Relaxed structures from a DFT study of these cases:
- bulk polar (Pca21) Hf0.5Zr0.5O2; ordered alloy, stress-free
- bulk bcc Mo; stress-free
- a shorted capacitor of polar (Pca21) Hf0.5Zr0.5O2 (001) between Mo(110) electrodes; 8 cation planes thick, ordered alloy, bcc Mo strained to fit the film, abrupt single-domain model

They can include metastable forms, forms that only their symmetry keeps from distorting, and reference structures, such as a clean host or a free molecule. Many lattices were held, and may come from another functional. Learned potentials proposed many of the starting structures, and made any amorphous part.

A periodic stack of film and electrode (24 Hf, 55 Mo, 95 O and 24 Zr atoms), relaxed in r2SCAN+rVV10 with its third lattice vector free:
198
Lattice="5.2453 0 0 0.0046 15.1053 0 1.3669 2.6659 31.6071" pbc="T T T"
Hf 5.123 5.002 0.048
O 0.806 1.579 0.591
O 3.413 5.994 0.648
O 3.408 11.036 0.671
O 3.489 0.978 0.794
O 0.843 6.586 0.836
O 0.782 11.619 0.751
O 1.438 3.953 1.083
O 4.027 8.589 1.15
O 4.07 3.608 1.203
O 1.386 9.069 1.168
O 4.029 13.62 1.177
O 1.386 14.108 1.181
Hf 0.182 2.561 2.411
Zr 2.763 5.001 2.439
Zr 2.79 10.042 2.438
Hf 0.175 7.685 2.478
Hf 0.181 12.686 2.456
Zr 2.811 15.007 2.489
O 1.933 1.62 3.149
O 4.569 0.939 3.237
O 4.528 6 3.192
O 1.907 6.662 3.243
O 4.556 11.024 3.222
O 1.932 11.71 3.21
O 3.823 3.629 3.7
O 1.176 3.967 3.656
O 3.847 8.663 3.716
O 1.215 9.035 3.731
O 3.874 13.666 3.738
O 1.224 14.051 3.737
Zr 2.471 2.608 4.965
Hf 5.082 4.962 4.958
Zr 2.469 7.659 5.007
Hf 5.085 10.002 4.998
Zr 2.471 12.681 5.016
Hf 5.097 15.022 5.01
O 3.326 0.901 5.691
O 0.707 1.611 5.71
O 3.346 5.955 5.706
O 0.706 6.641 5.741
O 3.342 10.984 5.732
O 0.714 11.674 5.753
O 4.051 3.596 6.236
O 1.408 3.985 6.216
O 4.052 8.634 6.271
O 1.404 9.02 6.277
O 4.049 13.659 6.275
O 1.406 14.048 6.273
Hf 5.424 2.625 7.497
Zr 2.795 4.972 7.505
Hf 5.428 7.658 7.526
Zr 2.802 10.005 7.543
Hf 5.429 12.696 7.538
Zr 2.806 15.046 7.531
O 4.577 0.925 8.221
O 1.942 1.658 8.195
O 4.555 5.979 8.251
O 1.93 6.674 8.251
O 4.562 11.012 8.289
O 1.932 11.702 8.266
O 3.863 3.604 8.772
O 1.218 3.999 8.762
O 3.865 8.639 8.812
O 1.225 9.021 8.821
O 3.872 13.669 8.799
O 1.23 14.059 8.802
Zr 2.458 2.613 10.034
Hf 5.087 4.962 10.029
Zr 2.465 7.651 10.075
Hf 5.098 9.993 10.067
Zr 2.482 12.696 10.074
Hf 5.086 15.034 10.051
O 0.669 1.651 10.713
O 3.336 5.945 10.748
O 3.3 15.985 10.686
O 0.696 6.645 10.819
O 3.365 10.988 10.812
O 0.728 11.662 10.834
O 4.034 3.604 11.307
O 1.383 3.997 11.293
O 4.05 13.657 11.333
O 1.402 14.061 11.316
O 4.064 8.633 11.35
O 1.409 9.018 11.376
Zr 2.784 4.961 12.549
Hf 5.423 2.631 12.555
Hf 5.439 7.656 12.625
Zr 2.824 10.006 12.601
Hf 5.459 12.72 12.594
Zr 2.806 15.079 12.58
O 1.978 1.737 13.136
O 4.622 15.987 13.153
O 1.967 6.704 13.269
O 1.968 11.718 13.308
O 4.498 6.005 13.373
O 4.534 11.081 13.504
O 3.845 3.611 13.843
O 1.214 4.045 13.838
O 1.277 14.082 13.828
O 3.915 8.652 13.872
O 1.284 9.053 13.948
O 3.933 13.672 13.853
Zr 2.379 2.636 15.116
Hf 5.042 4.905 15.102
Zr 2.445 7.622 15.143
Zr 2.567 12.725 15.11
Hf 5.055 15.084 15.065
Hf 5.094 9.972 15.168
O 5.799 1.752 15.545
O 3.195 15.954 15.491
O 0.762 6.609 15.646
O 1.081 11.465 15.859
O 3.607 6.178 16.287
O 3.872 8.743 16.337
O 1.329 13.982 16.252
O 3.885 3.602 16.367
O 1.243 4.086 16.408
O 3.811 11.292 16.354
O 3.978 13.796 16.451
O 1.241 8.84 16.559
Hf 5.393 12.598 17.386
Hf 5.095 7.427 17.475
Zr 2.664 15.184 17.548
Hf 5.328 2.673 17.591
Zr 2.76 4.824 17.733
Zr 2.663 9.921 17.666
O 1.993 1.978 17.802
O 4.549 15.966 17.913
O 1.361 6.312 18.318
O 1.625 11.503 18.418
O 1.075 14.061 18.659
Mo 1.946 2.302 19.979
Mo 5.839 10.335 20.017
Mo 4.672 15.976 20.027
Mo 4.262 3.662 20.095
Mo 1.349 4.98 20.112
Mo 1.136 7.689 20.058
Mo 3.566 8.991 20.096
Mo 2.95 11.834 20.136
Mo 3.891 6.342 20.196
Mo 5.179 13.177 20.273
Mo 2.352 14.563 20.276
Mo 5.752 2.901 22.219
Mo 1.961 9.756 22.234
Mo 3.355 16.666 22.222
Mo 2.868 4.263 22.27
Mo 5.289 5.659 22.269
Mo 2.418 7.015 22.271
Mo 4.839 8.391 22.284
Mo 4.366 11.089 22.263
Mo 1.473 12.454 22.278
Mo 3.851 13.884 22.295
Mo 6.207 15.293 22.262
Mo 1.932 2.227 24.424
Mo 4.31 3.586 24.443
Mo 1.453 4.937 24.446
Mo 6.258 7.706 24.45
Mo 2.91 11.798 24.445
Mo 5.287 13.175 24.448
Mo 2.396 14.566 24.44
Mo 4.781 15.963 24.421
Mo 3.856 6.318 24.454
Mo 3.384 9.06 24.465
Mo 5.769 10.424 24.464
Mo 5.735 2.902 26.633
Mo 2.892 4.279 26.649
Mo 2.399 6.967 26.624
Mo 4.781 8.355 26.649
Mo 3.833 13.859 26.593
Mo 6.256 15.249 26.59
Mo 3.378 16.61 26.591
Mo 5.277 5.602 26.669
Mo 1.954 9.791 26.678
Mo 4.321 11.138 26.659
Mo 1.447 12.491 26.676
Mo 4.776 15.827 28.637
Mo 2.041 17.347 28.641
Mo 6.283 7.697 28.734
Mo 3.472 9.02 28.677
Mo 5.247 13.27 28.725
Mo 3.786 6.2 28.829
Mo 2.34 14.54 28.845
Mo 4.364 3.47 28.883
Mo 1.309 4.8 28.909
Mo 5.743 10.324 28.904
Mo 2.904 11.971 28.851
O 2.704 7.657 30.098
O 5.501 6.382 30.229
O 4.749 11.857 30.228
O 1.995 11.001 30.444
O 2.078 16.119 30.359
O 4.674 16.988 30.395
Zr 3.808 10.32 31.527
Zr 3.791 15.374 31.529
Hf 6.427 17.656 31.507
Zr 3.954 5.196 31.579
Hf 6.439 12.671 31.552

A periodic stack of film and electrode (24 Hf, 55 Mo, 95 O and 24 Zr atoms), relaxed in r2SCAN+rVV10 with its third lattice vector free:
198
Lattice="5.2453 0 0 0.0046 15.1053 0 1.4744 2.6232 31.6409" pbc="T T T"
Hf 5.124 5.001 0.037
O 0.799 1.586 0.574
O 3.411 5.988 0.629
O 3.406 11.033 0.648
O 0.779 11.626 0.73
O 3.479 0.974 0.766
O 0.837 6.593 0.808
O 1.436 3.957 1.079
O 4.029 8.588 1.133
O 4.07 3.606 1.191
O 1.389 9.072 1.151
O 4.029 13.62 1.164
O 1.387 14.112 1.167
Hf 0.186 2.571 2.413
Zr 2.773 4.999 2.438
Zr 2.793 10.042 2.432
Hf 0.18 7.683 2.469
Hf 0.184 12.688 2.451
Zr 2.814 15.012 2.484
O 1.939 1.629 3.13
O 4.576 0.932 3.209
O 4.54 5.989 3.167
O 1.92 6.674 3.209
O 4.563 11.018 3.193
O 1.939 11.72 3.184
O 3.836 3.618 3.691
O 1.189 3.976 3.651
O 3.854 8.658 3.699
O 1.222 9.042 3.71
O 3.88 13.664 3.724
O 1.23 14.059 3.724
Zr 2.469 2.613 4.967
Hf 5.081 4.96 4.956
Zr 2.468 7.659 4.997
Hf 5.087 10.002 4.985
Zr 2.471 12.688 5.007
Hf 5.098 15.028 5.002
O 3.322 0.898 5.665
O 0.702 1.624 5.689
O 3.338 5.945 5.676
O 0.695 6.655 5.7
O 3.339 10.981 5.699
O 0.71 11.685 5.725
O 4.043 3.592 6.229
O 1.4 3.995 6.212
O 4.046 8.633 6.249
O 1.398 9.028 6.249
O 4.046 13.661 6.26
O 1.403 14.058 6.26
Hf 5.427 2.638 7.5
Zr 2.801 4.97 7.506
Hf 5.423 7.655 7.509
Zr 2.798 10.006 7.522
Hf 5.431 12.702 7.526
Zr 2.809 15.051 7.525
O 4.584 0.924 8.199
O 1.948 1.669 8.173
O 4.56 5.972 8.228
O 1.942 6.694 8.189
O 1.936 11.71 8.239
O 4.562 11.013 8.255
O 3.874 3.6 8.765
O 1.226 4.011 8.763
O 3.867 8.641 8.783
O 1.226 9.03 8.784
O 3.879 13.669 8.784
O 1.238 14.065 8.788
Zr 2.459 2.622 10.032
Zr 2.464 7.64 10.039
Hf 5.098 9.991 10.036
Hf 5.095 15.037 10.041
Hf 5.076 4.963 10.052
Zr 2.487 12.696 10.061
O 0.682 1.649 10.704
O 3.304 5.928 10.711
O 0.67 6.686 10.727
O 3.306 15.978 10.666
O 3.366 10.986 10.787
O 0.724 11.663 10.804
O 4.019 3.576 11.296
O 1.386 4.004 11.29
O 4.055 8.633 11.317
O 1.403 9.016 11.33
O 4.06 13.654 11.314
O 1.408 14.058 11.306
Hf 5.44 2.659 12.552
Zr 2.805 4.957 12.57
Hf 5.432 7.647 12.566
Zr 2.824 9.983 12.573
Hf 5.465 12.704 12.576
Zr 2.822 15.084 12.56
O 2.002 1.737 13.138
O 1.955 6.711 13.158
O 4.645 15.998 13.154
O 1.976 11.71 13.256
O 4.518 11.073 13.517
O 3.91 3.627 13.826
O 1.239 4.033 13.842
O 3.927 8.605 13.837
O 3.951 13.679 13.821
O 1.302 14.059 13.813
O 1.281 9.046 13.869
Hf 5.095 15.074 15.041
Zr 2.426 2.659 15.097
Hf 5.056 4.931 15.124
Zr 2.455 7.549 15.078
Hf 5.128 9.901 15.14
Zr 2.61 12.687 15.055
O 3.22 5.789 15.542
O 3.258 15.959 15.513
O 5.89 1.696 15.583
O 5.848 6.715 15.621
O 1.096 11.471 15.789
O 1.404 13.955 16.237
O 3.943 8.608 16.345
O 3.949 3.512 16.399
O 1.249 4.047 16.419
O 3.869 11.225 16.355
O 4.045 13.744 16.418
O 1.366 8.93 16.491
Hf 5.485 12.568 17.344
Zr 2.736 15.142 17.52
Hf 5.389 2.601 17.592
Hf 5.339 7.652 17.639
Zr 2.789 4.759 17.692
Zr 2.806 9.889 17.665
O 2.055 1.922 17.848
O 4.632 15.884 17.934
O 4.13 6.153 18.032
O 1.489 6.307 18.401
O 1.696 11.439 18.406
O 1.193 13.995 18.658
Mo 2.047 2.246 19.99
Mo 5.967 10.289 20.04
Mo 4.766 15.92 20.044
Mo 1.456 4.91 20.14
Mo 1.338 7.654 20.13
Mo 3.718 8.988 20.149
Mo 3.059 11.783 20.137
Mo 4.373 3.541 20.165
Mo 4.042 6.276 20.16
Mo 5.295 13.121 20.278
Mo 2.453 14.515 20.288
Mo 5.874 2.836 22.249
Mo 2.993 4.22 22.281
Mo 5.416 5.607 22.286
Mo 2.561 6.965 22.301
Mo 4.972 8.327 22.303
Mo 2.092 9.721 22.274
Mo 4.489 11.053 22.288
Mo 1.591 12.405 22.293
Mo 3.966 13.824 22.307
Mo 1.076 15.234 22.275
Mo 3.467 16.598 22.254
Mo 2.054 2.174 24.44
Mo 4.9 15.904 24.443
Mo 4.433 3.534 24.456
Mo 1.577 4.887 24.467
Mo 3.983 6.269 24.476
Mo 6.386 7.657 24.472
Mo 3.509 9.016 24.492
Mo 5.887 10.373 24.481
Mo 3.035 11.751 24.471
Mo 5.409 13.128 24.469
Mo 2.518 14.511 24.459
Mo 2.518 6.919 26.641
Mo 3.953 13.81 26.614
Mo 6.377 15.202 26.611
Mo 3.498 16.56 26.609
Mo 5.853 2.854 26.653
Mo 3.009 4.228 26.665
Mo 5.399 5.554 26.679
Mo 4.904 8.303 26.671
Mo 2.081 9.741 26.704
Mo 4.445 11.087 26.688
Mo 1.566 12.442 26.695
Mo 3.595 8.964 28.702
Mo 5.363 13.222 28.742
Mo 4.892 15.78 28.658
Mo 2.154 17.307 28.663
Mo 6.406 7.644 28.755
Mo 4.476 3.422 28.894
Mo 1.428 4.748 28.921
Mo 3.91 6.146 28.85
Mo 5.865 10.272 28.924
Mo 3.022 11.937 28.874
Mo 2.461 14.496 28.863
O 2.824 7.597 30.119
O 5.622 6.33 30.247
O 4.864 11.806 30.241
O 2.189 16.08 30.374
O 4.788 16.941 30.408
O 2.113 10.964 30.457
Hf 6.537 17.613 31.538
Zr 4.055 5.16 31.609
Zr 3.919 10.277 31.557
Hf 6.549 12.627 31.579
Zr 3.901 15.332 31.56
